Relaxed structures from a DFT study of Hf(NMe2)4 adsorbed on hydroxylated hexagonal La2O3(0001), with 10.0 OH per nm²

They can include metastable forms and reference structures, such as a clean host or a free molecule. Learned potentials proposed many of the starting structures, and made any amorphous part.

A slab (C8H36HfLa36N4O60), relaxed in r2SCAN+rVV10 with the first 45 atoms held:
145
Lattice="11.7859 0 0 -5.893 10.2069 0 0 0 36" pbc="T T F"
O 1.963 1.134 5
O 5.891 1.134 5
O 9.82 1.134 5
O -0.001 4.536 5
O 3.927 4.536 5
O 7.856 4.536 5
O -1.966 7.938 5
O 1.963 7.938 5
O 5.891 7.938 5
La -0.001 2.267 5.603
La 3.928 2.267 5.603
La 7.856 2.267 5.603
La -1.965 5.67 5.603
La 1.963 5.67 5.603
La 5.892 5.67 5.603
La -3.93 9.072 5.603
La -0.001 9.072 5.603
La 3.928 9.072 5.603
O 3.926 0 7.106
O 7.855 0 7.106
O 11.784 0 7.106
O 1.962 3.402 7.106
O 5.891 3.402 7.106
O 9.82 3.402 7.106
O -0.002 6.805 7.106
O 3.926 6.805 7.106
O 7.855 6.805 7.106
La 1.96 1.131 8.585
La 5.888 1.131 8.585
La 9.817 1.131 8.585
La -0.005 4.533 8.585
La 3.924 4.533 8.585
La 7.853 4.533 8.585
La -1.969 7.936 8.585
La 1.96 7.936 8.585
La 5.888 7.936 8.585
O -0.004 2.265 9.241
O 3.924 2.265 9.241
O 7.853 2.265 9.241
O -1.968 5.668 9.241
O 1.96 5.668 9.241
O 5.889 5.668 9.241
O -3.933 9.07 9.241
O -0.004 9.07 9.241
O 3.924 9.07 9.241
O 5.889 1.033 11.015
O 9.889 1.172 11.045
O 5.889 7.941 10.972
O 1.889 1.165 11.052
O 3.986 4.58 11.081
O 7.789 4.582 11.084
O -1.942 7.891 11.134
O 1.925 7.883 11.131
O 0.004 4.572 11.236
La 3.92 2.223 11.668
La 7.858 2.223 11.668
La 5.887 5.783 11.735
La -0.004 9.056 11.658
La -0.005 2.264 11.782
La -2.052 5.626 11.753
La 2.057 5.629 11.775
La -3.983 9.094 11.761
La 3.964 9.097 11.759
O 5.889 2.791 13.159
O 2.58 3.241 13.317
O 9.23 3.247 13.299
O -4.061 7.24 13.348
O 4.033 7.261 13.341
O 5.867 9.882 13.273
O 3.647 0.196 13.433
O 8.142 0.207 13.415
H 5.892 3.656 13.645
O 0.009 8.675 14.005
O -1.708 5.834 14.129
O 5.887 5.182 14.218
O 1.727 5.819 14.171
O 0.001 2.424 14.285
La 5.873 0.796 14.691
La 9.771 1.394 14.727
La 5.875 7.847 14.75
La 2.022 1.407 14.762
La 8.072 4.661 14.839
La 3.727 4.605 14.893
La -2.041 7.977 14.937
La 2.024 7.963 14.96
La -0.007 4.67 15.248
O 7.535 2.343 15.605
O 4.247 2.308 15.709
O -4.161 9.462 15.899
O 4.066 9.466 15.937
O 3.97 6.633 16.239
O -0.042 6.918 16.223
O 1.831 3.536 16.349
O 7.9 6.642 16.273
O -1.901 3.563 16.367
H 4.621 2.178 16.628
H 7.457 2.33 16.565
O -1.293 9.718 16.647
O 1.241 9.843 16.622
H -4.169 9.122 16.8
H 4.199 9.164 16.841
H 2.156 10.061 16.84
H -2.14 10.111 16.89
H 0.033 7.295 17.143
H 2.222 3.325 17.202
H 3.906 6.636 17.199
H 7.915 6.583 17.233
H 9.699 3.45 17.303
H 6.093 3.875 17.858
H 8.893 1.204 18.001
H 1.911 6.423 18.17
H 2.455 8.126 18.213
N 5.327 1.932 18.296
H 3.782 3.39 18.276
H -2.886 8.404 18.29
H 7.308 2.664 18.353
Hf -0.015 9.937 18.417
C 6.28 2.996 18.516
H 3.244 1.704 18.553
C 1.825 7.384 18.715
C 4.043 2.423 18.757
N 0.454 7.84 18.787
C 8.896 0.869 19.048
H -0.289 5.864 19.007
H -3.86 9.643 19.132
H 9.757 0.18 19.162
C -2.987 8.965 19.226
N 7.657 0.252 19.413
C -0.309 6.848 19.514
N -1.773 9.668 19.524
H 6.254 3.382 19.55
H -1.348 7.152 19.615
H 9.141 1.758 19.658
H 2.26 7.216 19.714
H 4.029 2.628 19.839
H -3.261 8.234 20.007
H 0.092 6.679 20.528
C 1.822 10 20.785
C 4.076 0.016 20.857
H 3.184 0.645 21.017
H 4.948 0.653 21.045
H 0.943 9.396 21.034
H 2.705 9.364 20.967
H 7.762 0.623 21.509
H -1.83 9.442 21.636

A slab (C8H36HfLa36N4O60), relaxed in r2SCAN+rVV10 with the first 45 atoms held:
145
Lattice="11.7859 0 0 -5.893 10.2069 0 0 0 36" pbc="T T F"
O 1.963 1.134 5
O 5.891 1.134 5
O 9.82 1.134 5
O -0.001 4.536 5
O 3.927 4.536 5
O 7.856 4.536 5
O -1.966 7.938 5
O 1.963 7.938 5
O 5.891 7.938 5
La -0.001 2.267 5.603
La 3.928 2.267 5.603
La 7.856 2.267 5.603
La -1.965 5.67 5.603
La 1.963 5.67 5.603
La 5.892 5.67 5.603
La -3.93 9.072 5.603
La -0.001 9.072 5.603
La 3.928 9.072 5.603
O 3.926 0 7.106
O 7.855 0 7.106
O 11.784 0 7.106
O 1.962 3.402 7.106
O 5.891 3.402 7.106
O 9.82 3.402 7.106
O -0.002 6.805 7.106
O 3.926 6.805 7.106
O 7.855 6.805 7.106
La 1.96 1.131 8.585
La 5.888 1.131 8.585
La 9.817 1.131 8.585
La -0.005 4.533 8.585
La 3.924 4.533 8.585
La 7.853 4.533 8.585
La -1.969 7.936 8.585
La 1.96 7.936 8.585
La 5.888 7.936 8.585
O -0.004 2.265 9.241
O 3.924 2.265 9.241
O 7.853 2.265 9.241
O -1.968 5.668 9.241
O 1.96 5.668 9.241
O 5.889 5.668 9.241
O -3.933 9.07 9.241
O -0.004 9.07 9.241
O 3.924 9.07 9.241
O 5.89 1.029 11.011
O 9.887 1.17 11.043
O 5.889 7.944 10.971
O 1.891 1.168 11.053
O 3.988 4.58 11.08
O 7.787 4.576 11.084
O -1.943 7.893 11.136
O 1.922 7.878 11.131
O 0.007 4.578 11.239
La 3.925 2.222 11.669
La 7.858 2.219 11.665
La 5.89 5.786 11.734
La -0.003 9.055 11.663
La -0.007 2.268 11.773
La -2.055 5.625 11.752
La 2.061 5.628 11.783
La -3.983 9.096 11.757
La 3.959 9.094 11.757
O 5.896 2.767 13.172
O 9.24 3.239 13.287
O 2.594 3.253 13.317
O -4.072 7.241 13.333
O 4.027 7.263 13.347
O 5.851 9.897 13.28
O 3.649 0.194 13.425
O 8.155 0.172 13.412
H 5.89 3.644 13.639
O 0.015 8.672 14.018
O -1.722 5.827 14.126
O 5.891 5.163 14.201
O 1.731 5.83 14.195
O 0.017 2.439 14.269
La 5.873 0.788 14.713
La 9.802 1.369 14.696
La 5.881 7.842 14.747
La 2.026 1.408 14.754
La 8.072 4.632 14.838
La 3.733 4.601 14.904
La -2.051 7.975 14.938
La 2.029 7.971 14.967
La -0.015 4.671 15.244
O 7.577 2.297 15.588
O 4.237 2.303 15.713
O -4.172 9.461 15.892
O 4.057 9.477 15.959
O 4.032 6.634 16.235
O 7.875 6.629 16.25
O -0.115 6.917 16.238
O 1.822 3.535 16.347
O -1.895 3.545 16.364
H 4.572 2.148 16.648
H 7.564 2.268 16.55
O -1.294 9.732 16.621
O 1.261 9.865 16.694
H -4.159 9.129 16.796
H 4.218 9.148 16.849
H -2.139 10.128 16.863
H 2.171 10.136 16.87
H 2.192 3.316 17.207
H 4.018 6.606 17.196
H 7.881 6.587 17.211
H -0.046 7.293 17.154
H 9.725 3.429 17.304
H 6.02 3.791 17.471
H 2.383 7.939 17.753
H 1.749 6.306 18.04
H -2.661 8.232 18.169
N 5.265 1.968 18.292
H 7.227 2.731 18.274
C 6.189 3.08 18.313
H 3.69 3.394 18.287
C 1.84 7.32 18.473
Hf -0.018 9.983 18.458
H 3.205 1.712 18.665
C 3.996 2.457 18.795
N 0.555 7.898 18.785
H -3.834 9.341 18.945
H 3.038 9.498 18.948
C -2.894 8.768 19.094
H 6.11 3.684 19.231
H -0.221 6.007 19.361
H 2.49 7.225 19.361
N -1.797 9.61 19.482
N 7.398 0.527 19.697
H 9.496 0.8 19.684
C -0.065 7.024 19.767
C 2.847 10.203 19.759
H 4.031 2.714 19.868
H -3.13 8.007 19.857
H -1.026 7.417 20.088
H 7.99 2.344 20.63
C 7.252 1.529 20.729
H 6.259 1.979 20.704
H 0.565 6.905 20.664
H 3.053 9.67 20.703
C -2.013 10.128 20.816
H 2.946 0.504 20.89
H 4.7 0.574 21.121
H -2.081 9.318 21.56
H 7.399 1.098 21.733

A slab (C8H36HfLa36N4O60), relaxed in r2SCAN+rVV10 with the first 45 atoms held:
145
Lattice="11.7859 0 0 -5.893 10.2069 0 0 0 36" pbc="T T F"
O 1.963 1.134 5
O 5.891 1.134 5
O 9.82 1.134 5
O -0.001 4.536 5
O 3.927 4.536 5
O 7.856 4.536 5
O -1.966 7.938 5
O 1.963 7.938 5
O 5.891 7.938 5
La -0.001 2.267 5.603
La 3.928 2.267 5.603
La 7.856 2.267 5.603
La -1.965 5.67 5.603
La 1.963 5.67 5.603
La 5.892 5.67 5.603
La -3.93 9.072 5.603
La -0.001 9.072 5.603
La 3.928 9.072 5.603
O 3.926 0 7.106
O 7.855 0 7.106
O 11.784 0 7.106
O 1.962 3.402 7.106
O 5.891 3.402 7.106
O 9.82 3.402 7.106
O -0.002 6.805 7.106
O 3.926 6.805 7.106
O 7.855 6.805 7.106
La 1.96 1.131 8.585
La 5.888 1.131 8.585
La 9.817 1.131 8.585
La -0.005 4.533 8.585
La 3.924 4.533 8.585
La 7.853 4.533 8.585
La -1.969 7.936 8.585
La 1.96 7.936 8.585
La 5.888 7.936 8.585
O -0.004 2.265 9.241
O 3.924 2.265 9.241
O 7.853 2.265 9.241
O -1.968 5.668 9.241
O 1.96 5.668 9.241
O 5.889 5.668 9.241
O -3.933 9.07 9.241
O -0.004 9.07 9.241
O 3.924 9.07 9.241
O 5.876 1.047 11.033
O 1.908 1.169 11.029
O 9.877 1.168 11.043
O 5.882 7.921 10.955
O 3.975 4.575 11.078
O 7.796 4.587 11.084
O -1.93 7.892 11.126
O 1.926 7.905 11.128
O 0.008 4.554 11.269
La -0.006 9.06 11.642
La 3.904 2.24 11.667
La 7.863 2.234 11.677
La -2.038 5.631 11.732
La 5.877 5.773 11.733
La -4 9.098 11.742
La 0.002 2.21 11.818
La 2.056 5.649 11.775
La 3.992 9.098 11.756
O 5.924 9.929 13.085
O 5.899 2.863 13.162
O 2.52 3.241 13.333
O 9.23 3.261 13.335
O -4.066 7.176 13.324
O 4.049 7.161 13.258
O 3.665 0.209 13.417
O 8.031 0.357 13.455
H 5.874 3.706 13.686
O 0.002 8.677 14.015
O -1.667 5.89 14.112
O 1.693 5.872 14.174
O 5.868 5.195 14.326
O -0.023 2.361 14.37
La 5.854 0.791 14.585
La 5.841 7.789 14.744
La 2.052 1.41 14.818
La 9.709 1.467 14.842
La 8.106 4.761 14.792
La 3.681 4.662 14.894
La -2.094 8.05 14.883
La 2.006 8.004 15.007
La -0.016 4.65 15.183
O 4.071 9.343 15.465
O 4.308 2.379 15.647
O -4.314 9.429 15.76
O 7.355 2.512 16.038
H 6.445 2.844 16.11
O -1.974 3.704 16.289
O 3.856 6.632 16.283
O -3.862 6.72 16.263
O 0.034 6.92 16.322
O 1.83 3.541 16.378
H 3.93 9.671 16.383
O -1.396 9.741 16.461
H 4.61 2.249 16.589
H -4.12 9.117 16.65
O 1.213 10 16.674
H 0.285 9.691 16.845
H 4.132 0.071 17.169
H -0.115 0.654 17.244
H 9.452 3.492 17.174
H -3.768 6.624 17.215
H 3.922 6.806 17.226
H -0.102 7.153 17.244
H 2.108 3.434 17.291
H 5.81 4.318 17.339
H -0.833 2.247 17.583
N 9.623 0.606 17.801
H 4.145 3.999 17.832
C 10.95 1.2 17.886
Hf 7.536 1.447 18.036
C 5.203 3.802 18.093
H 7.61 4.794 18.086
H 4.711 8.933 18.075
N 5.487 2.381 18.158
H 2.943 8.893 18.25
C 3.832 9.498 18.44
H 3.451 1.905 18.555
H 0.847 8.596 18.708
H -2.611 5.116 18.846
H -0.417 1.153 18.903
N 8.516 3.107 18.946
C 8.244 4.526 18.931
C 4.462 1.781 18.997
H 5.376 4.321 19.049
H 4.644 0.715 19.139
H 3.945 9.585 19.531
N 7.03 0.246 19.638
C 0.747 9.066 19.688
H 7.736 4.869 19.848
H -1.367 3.317 19.877
H 4.407 2.239 19.998
C 9.441 2.834 20.033
H -0.301 8.944 20.015
H 9.608 1.762 20.149
H 1.363 8.493 20.401
H 7.062 1.921 20.913
C 6.883 0.844 20.951
H 9.05 3.212 20.991
H 5.868 0.692 21.353
H 7.584 0.409 21.68

A slab (H12La36O60), relaxed in r2SCAN+rVV10 with the first 45 atoms held:
108
Lattice="11.7859 0 0 -5.893 10.2069 0 0 0 29" pbc="T T F"
O 1.963 1.134 5
O 5.891 1.134 5
O 9.82 1.134 5
O -0.001 4.536 5
O 3.927 4.536 5
O 7.856 4.536 5
O -1.966 7.938 5
O 1.963 7.938 5
O 5.891 7.938 5
La -0.001 2.267 5.603
La 3.928 2.267 5.603
La 7.856 2.267 5.603
La -1.965 5.67 5.603
La 1.963 5.67 5.603
La 5.892 5.67 5.603
La -3.93 9.072 5.603
La -0.001 9.072 5.603
La 3.928 9.072 5.603
O 3.926 0 7.106
O 7.855 0 7.106
O 11.784 0 7.106
O 1.962 3.402 7.106
O 5.891 3.402 7.106
O 9.82 3.402 7.106
O -0.002 6.805 7.106
O 3.926 6.805 7.106
O 7.855 6.805 7.106
La 1.96 1.131 8.585
La 5.888 1.131 8.585
La 9.817 1.131 8.585
La -0.005 4.533 8.585
La 3.924 4.533 8.585
La 7.853 4.533 8.585
La -1.969 7.936 8.585
La 1.96 7.936 8.585
La 5.888 7.936 8.585
O -0.004 2.265 9.241
O 3.924 2.265 9.241
O 7.853 2.265 9.241
O -1.968 5.668 9.241
O 1.96 5.668 9.241
O 5.889 5.668 9.241
O -3.933 9.07 9.241
O -0.004 9.07 9.241
O 3.924 9.07 9.241
O 5.898 1.049 11.011
O 1.887 1.181 11.045
O 9.886 1.157 11.039
O 5.892 7.936 10.963
O 3.998 4.574 11.08
O 7.806 4.569 11.108
O -1.952 7.906 11.129
O 1.904 7.878 11.121
O -0.007 4.561 11.257
La 3.927 2.222 11.685
La 7.872 2.212 11.678
La 5.891 5.783 11.736
La -3.997 9.115 11.746
La -0.01 9.073 11.66
La 3.951 9.072 11.746
La -0.01 2.248 11.798
La -2.05 5.645 11.752
La 2.058 5.631 11.752
O 5.934 2.777 13.21
O 5.735 9.865 13.245
O 9.299 3.172 13.327
O 2.606 3.265 13.345
O 4.035 7.134 13.305
O -4.053 7.298 13.322
O 8.142 0.13 13.408
O 3.634 0.252 13.393
H 5.901 3.651 13.676
O -0.058 8.665 13.993
O -1.752 5.795 14.141
O 1.655 5.854 14.124
O 5.937 5.19 14.234
O 0.1 2.354 14.333
La 9.86 1.274 14.696
La 5.88 7.827 14.744
La 5.883 0.775 14.762
La 3.718 4.731 14.816
La 2.161 1.424 14.862
La 8.095 4.563 14.864
La -2.119 7.99 14.896
La 1.982 8.013 14.92
La -0.008 4.623 15.16
O 7.629 2.236 15.712
O 4.386 2.512 15.729
O -4.353 9.448 15.787
O 4.07 9.395 15.898
O 7.877 6.596 16.232
O 3.853 6.667 16.325
O -0.083 6.876 16.279
O -1.847 3.536 16.398
O 1.903 3.629 16.387
O -1.692 9.918 16.393
H 4.278 2.24 16.647
H -3.849 9.394 16.609
O 1.11 9.656 16.56
H 7.765 2.223 16.663
H 4.069 8.883 16.712
H -0.961 9.768 17.009
H 1.867 10.072 16.983
H 0.022 7.344 17.112
H 7.885 6.714 17.185
H 2.141 3.612 17.317
H 3.805 6.55 17.278
H -1.919 3.477 17.354
